Relaxed crystal structures

K2BaOsO6 (P21/c), no spin, relaxed in r2SCAN:
{"group": "P2_1/n", "cell": {"a": 6.139, "b": 6.227, "c": 8.726, "beta": 89.31}, "sites": [["Os", "2a", 0, 0, 0], ["Ba", "2d", 0, 0, 0.5], ["K", "4e", 0.5097, 0.9642, 0.2495], ["O", "4e", 0.0727, 0.0242, 0.2043], ["O", "4e", 0.7592, 0.1726, 0.0345], ["O", "4e", 0.1665, 0.2405, 0.9555]]}

Ba4Cr2WMoO12 (R-3m), relaxed in r2SCAN:
{"group": "R-3m", "cell": {"a": 5.665, "c": 27.775}, "sites": [["Ba", "6c", 0, 0, 0.1267], ["Ba", "6c", 0, 0, 0.3769], ["Cr", "6c", 0, 0, 0.2485], ["W", "3a", 0, 0, 0], ["Mo", "3b", 0, 0, 0.5], ["O", "18h", 0.1618, 0.8382, 0.9599], ["O", "18h", 0.1656, 0.8344, 0.2091]]}
